Relaxed structures from a DFT study of Ni(cyclo[CCHCHCHCH]) adsorbed on Ni/Si-terminated NiSi(010) (axes b < a < c)

They can include metastable forms and reference structures, such as a clean host or a free molecule. Learned potentials proposed many of the starting structures, and made any amorphous part.

A slab (C5H4Ni41Si40), relaxed in rev-vdW-DF2 with the first 32 atoms held:
90
Lattice="11.2008 0 0 -5.6004 10.3126 0 0 0 25" pbc="T T F"
Ni 1.742 0.04 6
Ni 7.342 0.04 6
Si -0.473 0.931 6
Si 5.128 0.931 6
Ni 1.058 2.618 6
Ni 6.659 2.618 6
Si 3.273 3.509 6
Si 8.873 3.509 6
Ni 1.742 5.196 6
Ni 7.343 5.196 6
Si -0.473 6.087 6
Si 5.128 6.087 6
Ni 1.058 7.774 6
Ni 6.659 7.774 6
Si -2.328 8.666 6
Si 3.273 8.666 6
Si 2.328 1.647 7.682
Si 7.928 1.647 7.682
Ni -1.058 2.538 7.682
Ni 4.542 2.538 7.682
Si 0.473 4.225 7.682
Si 6.073 4.225 7.682
Ni -1.742 5.117 7.682
Ni 3.858 5.117 7.682
Si -3.273 6.803 7.682
Si 2.328 6.803 7.682
Ni -1.058 7.695 7.682
Ni 4.542 7.695 7.682
Si 0.473 9.382 7.682
Si 6.073 9.382 7.682
Ni -1.742 10.273 7.682
Ni 3.858 10.273 7.682
Ni 7.373 0.039 9.344
Si 5.192 0.949 9.285
Si 3.252 3.547 9.32
Si -0.447 6.072 9.339
Si -2.383 8.645 9.302
Ni 1.707 0.05 9.364
Si -0.488 0.938 9.372
Ni 1.037 2.628 9.353
Ni 6.691 2.645 9.371
Si 8.898 3.486 9.394
Ni 1.741 5.217 9.375
Ni 7.36 5.197 9.352
Si 5.124 6.122 9.37
Ni 1.086 7.782 9.39
Ni 6.635 7.8 9.371
Si 3.305 8.679 9.389
Ni -1.745 10.269 10.814
Ni 4.553 2.565 10.906
Ni -1.073 7.665 10.942
Si 2.389 1.687 10.961
Si 0.457 4.173 11.048
Si 6.069 4.241 11.035
Ni -1.72 5.1 11.04
Ni 3.883 5.147 11.029
Si -3.239 6.797 10.998
Si 0.383 9.416 10.965
Si 7.885 1.553 11.051
Ni -1.065 2.497 11.107
Si 2.35 6.826 11.099
Ni 4.5 7.753 11.141
Si -5.095 9.405 11.12
Ni 3.922 10.265 11.1
Ni 2.025 0.104 12.543
Ni 6.565 2.588 12.546
Ni 1.771 5.178 12.545
Ni 0.962 7.86 12.518
Ni 1.182 2.643 12.578
Ni 7.335 5.263 12.563
Si -0.355 6.043 12.642
Si 5.239 6.1 12.641
Ni 6.755 7.807 12.563
Ni 6.953 0.093 12.67
Si 4.812 0.973 12.689
Si 3.32 3.447 12.692
Si 8.759 3.597 12.72
Si -2.279 8.581 12.663
Si 3.041 8.818 12.777
Si -0.115 0.815 12.878
Ni 8.884 1.459 13.139
C 10.093 0.178 14.344
C 3.954 9.082 14.495
H 4.726 8.305 14.613
C 9.363 0.989 15.242
H 9.61 2.017 15.506
C 2.957 9.178 15.59
C 8.432 0.16 15.991
H 2.395 8.326 15.971
H 7.748 0.535 16.75

A slab (C5H4Ni41Si40), relaxed in rev-vdW-DF2 with the first 32 atoms held:
90
Lattice="11.2008 0 0 -5.6004 10.3126 0 0 0 25" pbc="T T F"
Ni 1.742 0.04 6
Ni 7.342 0.04 6
Si -0.473 0.931 6
Si 5.128 0.931 6
Ni 1.058 2.618 6
Ni 6.659 2.618 6
Si 3.273 3.509 6
Si 8.873 3.509 6
Ni 1.742 5.196 6
Ni 7.343 5.196 6
Si -0.473 6.087 6
Si 5.128 6.087 6
Ni 1.058 7.774 6
Ni 6.659 7.774 6
Si -2.328 8.666 6
Si 3.273 8.666 6
Si 2.328 1.647 7.682
Si 7.928 1.647 7.682
Ni -1.058 2.538 7.682
Ni 4.542 2.538 7.682
Si 0.473 4.225 7.682
Si 6.073 4.225 7.682
Ni -1.742 5.117 7.682
Ni 3.858 5.117 7.682
Si -3.273 6.803 7.682
Si 2.328 6.803 7.682
Ni -1.058 7.695 7.682
Ni 4.542 7.695 7.682
Si 0.473 9.382 7.682
Si 6.073 9.382 7.682
Ni -1.742 10.273 7.682
Ni 3.858 10.273 7.682
Ni 1.767 0.041 9.342
Si -0.43 0.942 9.323
Si 8.877 3.522 9.337
Ni 1.754 5.204 9.347
Ni 7.347 5.198 9.333
Si -0.456 6.116 9.345
Si 5.14 6.098 9.338
Si 3.245 8.661 9.334
Ni 7.325 0.053 9.389
Si 5.123 0.943 9.362
Ni 1.082 2.63 9.39
Ni 6.658 2.628 9.366
Si 3.265 3.493 9.362
Ni 1.039 7.798 9.353
Ni 6.667 7.793 9.38
Si -2.307 8.663 9.376
Ni 3.875 10.277 10.938
Si 8.016 1.703 11.005
Ni 4.523 2.549 11.05
Ni -1.022 2.574 10.994
Si 6.054 4.23 11.022
Ni -1.698 5.136 10.983
Ni 3.863 5.114 11.004
Si -3.253 6.769 11
Si 2.329 6.803 11.016
Ni 4.502 7.679 10.997
Si 6.035 9.423 11.025
Si 2.269 1.538 11.102
Si 0.501 4.244 11.054
Ni -1.102 7.709 11.148
Si 0.479 9.338 11.079
Ni -1.711 10.241 11.053
Ni 6.586 7.755 12.427
Ni 7.479 0.083 12.499
Si 5.444 0.991 12.546
Ni 1.052 2.642 12.613
Ni 6.814 2.744 12.564
Ni 7.351 5.232 12.556
Ni 1.723 5.278 12.606
Ni 1.085 7.78 12.601
Si 10.658 0.959 12.662
Si 8.951 3.568 12.726
Si -0.425 6.039 12.717
Si 5.176 6.015 12.693
Si -2.519 8.582 12.74
Si 3.222 8.594 12.675
Ni 1.53 0.007 12.797
Si 3.227 3.665 12.761
Ni 3.438 1.522 13.2
C -2.625 9.592 14.308
C 3.876 0.334 14.82
H 4.95 0.148 14.93
H -4.679 9.007 15.003
C -3.845 9.707 15.053
C 3.149 1.018 15.864
C 1.886 0.456 15.994
H 3.56 1.823 16.471
H 1.106 0.782 16.678

A slab (C5H4Ni41Si40), relaxed in rev-vdW-DF2 with the first 32 atoms held:
90
Lattice="11.2008 0 0 -5.6004 10.3126 0 0 0 25" pbc="T T F"
Ni 1.742 0.04 6
Ni 7.342 0.04 6
Si -0.473 0.931 6
Si 5.128 0.931 6
Ni 1.058 2.618 6
Ni 6.659 2.618 6
Si 3.273 3.509 6
Si 8.873 3.509 6
Ni 1.742 5.196 6
Ni 7.343 5.196 6
Si -0.473 6.087 6
Si 5.128 6.087 6
Ni 1.058 7.774 6
Ni 6.659 7.774 6
Si -2.328 8.666 6
Si 3.273 8.666 6
Si 2.328 1.647 7.682
Si 7.928 1.647 7.682
Ni -1.058 2.538 7.682
Ni 4.542 2.538 7.682
Si 0.473 4.225 7.682
Si 6.073 4.225 7.682
Ni -1.742 5.117 7.682
Ni 3.858 5.117 7.682
Si -3.273 6.803 7.682
Si 2.328 6.803 7.682
Ni -1.058 7.695 7.682
Ni 4.542 7.695 7.682
Si 0.473 9.382 7.682
Si 6.073 9.382 7.682
Ni -1.742 10.273 7.682
Ni 3.858 10.273 7.682
Si 5.136 0.982 9.333
Si 8.855 3.468 9.338
Si -0.403 6.08 9.3
Si -2.396 8.697 9.285
Ni 1.714 0.069 9.356
Ni 7.373 0.051 9.356
Si 10.701 0.911 9.387
Ni 1.05 2.62 9.356
Ni 6.664 2.628 9.359
Si 3.285 3.526 9.382
Ni 1.769 5.207 9.374
Ni 7.325 5.184 9.362
Si 5.108 6.094 9.382
Ni 1.095 7.802 9.365
Ni 6.625 7.788 9.353
Si 3.308 8.686 9.379
Ni -1.075 7.718 10.829
Ni 3.853 0.005 10.934
Ni -1.731 5.083 10.88
Si -3.192 6.818 10.946
Si 2.326 1.683 11.043
Ni -1.06 2.493 11.042
Si 0.438 4.2 11.016
Si 0.411 9.446 10.959
Si 7.954 1.596 11.058
Ni 4.486 2.568 11.108
Si 6.084 4.178 11.058
Ni 3.877 5.146 11.108
Si 2.329 6.826 11.08
Ni 4.53 7.703 11.095
Si 6.084 9.367 11.069
Ni 3.899 10.23 11.188
Ni 0.861 7.847 12.443
Ni 7.493 5.228 12.48
Ni 6.841 7.82 12.532
Ni 7.259 0.034 12.58
Ni 1.834 0.054 12.56
Ni 6.671 2.596 12.57
Ni 1.085 2.677 12.598
Ni 1.606 5.255 12.565
Si -0.55 6.07 12.568
Si 5.399 6.067 12.588
Si -2.2 8.654 12.644
Si -0.304 0.909 12.719
Si 5.132 0.878 12.689
Si 8.821 3.432 12.672
Si 3.193 3.581 12.829
Si 3.075 8.566 12.817
Ni 3.684 5.523 13.906
C 3.432 7.596 14.424
H 5.663 7.482 14.778
H 1.324 6.991 14.922
C 4.671 7.059 14.949
C 2.391 6.838 15.067
C 2.969 5.853 15.925
C 4.383 5.987 15.859
H 5.118 5.405 16.41
H 2.42 5.127 16.52

A slab (C5H4Ni41Si40), relaxed in rev-vdW-DF2 with the first 32 atoms held:
90
Lattice="11.2008 0 0 -5.6004 10.3126 0 0 0 25" pbc="T T F"
Ni 1.742 0.04 6
Ni 7.342 0.04 6
Si -0.473 0.931 6
Si 5.128 0.931 6
Ni 1.058 2.618 6
Ni 6.659 2.618 6
Si 3.273 3.509 6
Si 8.873 3.509 6
Ni 1.742 5.196 6
Ni 7.343 5.196 6
Si -0.473 6.087 6
Si 5.128 6.087 6
Ni 1.058 7.774 6
Ni 6.659 7.774 6
Si -2.328 8.666 6
Si 3.273 8.666 6
Si 2.328 1.647 7.682
Si 7.928 1.647 7.682
Ni -1.058 2.538 7.682
Ni 4.542 2.538 7.682
Si 0.473 4.225 7.682
Si 6.073 4.225 7.682
Ni -1.742 5.117 7.682
Ni 3.858 5.117 7.682
Si -3.273 6.803 7.682
Si 2.328 6.803 7.682
Ni -1.058 7.695 7.682
Ni 4.542 7.695 7.682
Si 0.473 9.382 7.682
Si 6.073 9.382 7.682
Ni -1.742 10.273 7.682
Ni 3.858 10.273 7.682
Ni 1.745 0.046 9.345
Ni 7.36 0.041 9.349
Si -0.452 0.938 9.337
Si 5.148 0.955 9.343
Si 8.84 3.502 9.325
Ni 1.767 5.2 9.343
Si -0.429 6.101 9.316
Si -2.335 8.679 9.333
Ni 1.074 2.641 9.39
Ni 6.642 2.642 9.355
Si 3.291 3.516 9.37
Ni 7.323 5.21 9.377
Si 5.122 6.098 9.367
Ni 1.082 7.79 9.373
Ni 6.647 7.785 9.366
Si 3.281 8.646 9.376
Ni -1.738 5.121 10.912
Si 2.348 1.624 11.026
Si 7.95 1.647 11.004
Ni -1.08 2.53 10.983
Si 0.429 4.279 11.026
Si -3.208 6.85 11.005
Ni -1.038 7.724 10.977
Si 0.488 9.39 11.047
Si 6.061 9.374 11.038
Ni -1.708 10.291 10.977
Ni 3.877 10.272 11.012
Ni 4.507 2.555 11.102
Si 6.085 4.2 11.085
Ni 3.901 5.082 11.069
Si 2.275 6.707 11.075
Ni 4.532 7.685 11.088
Ni 0.994 2.639 12.469
Ni 7.496 5.236 12.526
Ni 1.76 0.072 12.564
Ni 7.325 0.119 12.58
Ni 6.71 2.622 12.575
Si -0.584 6.108 12.65
Si 5.448 6.118 12.65
Ni 1.029 7.787 12.598
Ni 6.813 7.882 12.584
Si -0.403 0.884 12.68
Si 5.191 0.903 12.676
Si 8.85 3.435 12.671
Si 3.093 3.467 12.725
Si -2.253 8.712 12.712
Ni 1.515 5.191 12.79
Si 3.209 8.815 12.758
Ni 3.406 6.654 13.152
C 2.921 5.276 14.392
C 3.675 3.962 14.526
H 4.774 3.978 14.536
C 1.805 5.14 15.246
H 1.052 5.908 15.416
C 2.972 3.19 15.548
H 3.289 2.212 15.91
C 1.855 3.884 15.941
H 1.11 3.541 16.658

A slab (C5H4Ni41Si40), relaxed in rev-vdW-DF2 with the first 32 atoms held:
90
Lattice="11.2008 0 0 -5.6004 10.3126 0 0 0 25" pbc="T T F"
Ni 1.742 0.04 6
Ni 7.342 0.04 6
Si -0.473 0.931 6
Si 5.128 0.931 6
Ni 1.058 2.618 6
Ni 6.659 2.618 6
Si 3.273 3.509 6
Si 8.873 3.509 6
Ni 1.742 5.196 6
Ni 7.343 5.196 6
Si -0.473 6.087 6
Si 5.128 6.087 6
Ni 1.058 7.774 6
Ni 6.659 7.774 6
Si -2.328 8.666 6
Si 3.273 8.666 6
Si 2.328 1.647 7.682
Si 7.928 1.647 7.682
Ni -1.058 2.538 7.682
Ni 4.542 2.538 7.682
Si 0.473 4.225 7.682
Si 6.073 4.225 7.682
Ni -1.742 5.117 7.682
Ni 3.858 5.117 7.682
Si -3.273 6.803 7.682
Si 2.328 6.803 7.682
Ni -1.058 7.695 7.682
Ni 4.542 7.695 7.682
Si 0.473 9.382 7.682
Si 6.073 9.382 7.682
Ni -1.742 10.273 7.682
Ni 3.858 10.273 7.682
Ni 1.76 5.192 9.346
Ni 7.355 5.184 9.342
Si -0.422 6.072 9.306
Si 5.172 6.122 9.305
Ni 1.064 7.804 9.316
Si -2.352 8.701 9.322
Ni 1.724 0.063 9.395
Ni 7.35 0.06 9.371
Si -0.486 0.933 9.374
Si 5.106 0.965 9.382
Ni 1.059 2.618 9.381
Ni 6.66 2.619 9.373
Si 3.27 3.463 9.38
Si 8.886 3.488 9.371
Ni 6.655 7.812 9.359
Si 3.29 8.694 9.367
Ni 3.863 5.166 10.886
Ni -1.049 7.675 10.894
Si 6.045 4.224 11.018
Ni -1.702 5.117 10.977
Si -3.24 6.774 10.969
Si 2.315 6.843 10.991
Si 0.445 9.381 11.005
Ni -1.723 10.245 11.044
Si 2.335 1.637 11.101
Si 7.954 1.653 11.055
Ni 4.503 2.54 11.142
Ni -1.04 2.552 11.098
Si 0.494 4.243 11.053
Ni 4.517 7.682 11.06
Si 6.066 9.378 11.103
Ni 3.888 10.265 11.117
Ni 7.356 0.042 12.544
Ni 7.336 5.235 12.539
Ni 6.686 7.716 12.525
Ni 6.681 2.68 12.58
Ni 1.143 2.752 12.65
Ni 1.679 5.358 12.569
Ni 1.009 7.824 12.56
Si 5.3 0.868 12.733
Si -0.391 0.978 12.665
Si 8.809 3.537 12.677
Si 5.152 5.999 12.71
Si -0.525 6.135 12.71
Si -2.322 8.438 12.654
Si 3.162 8.591 12.702
Ni -3.723 10.253 12.652
Si 3.422 3.953 12.796
Ni 3.399 1.818 13.363
C 0.38 1.166 14.359
C 1.41 0.162 14.638
C 0.91 2.443 14.743
H 0.336 3.365 14.854
H -4.434 9.442 14.896
C 2.575 0.858 15.152
C 2.269 2.244 15.226
H 3.414 0.372 15.649
H 2.848 2.987 15.772
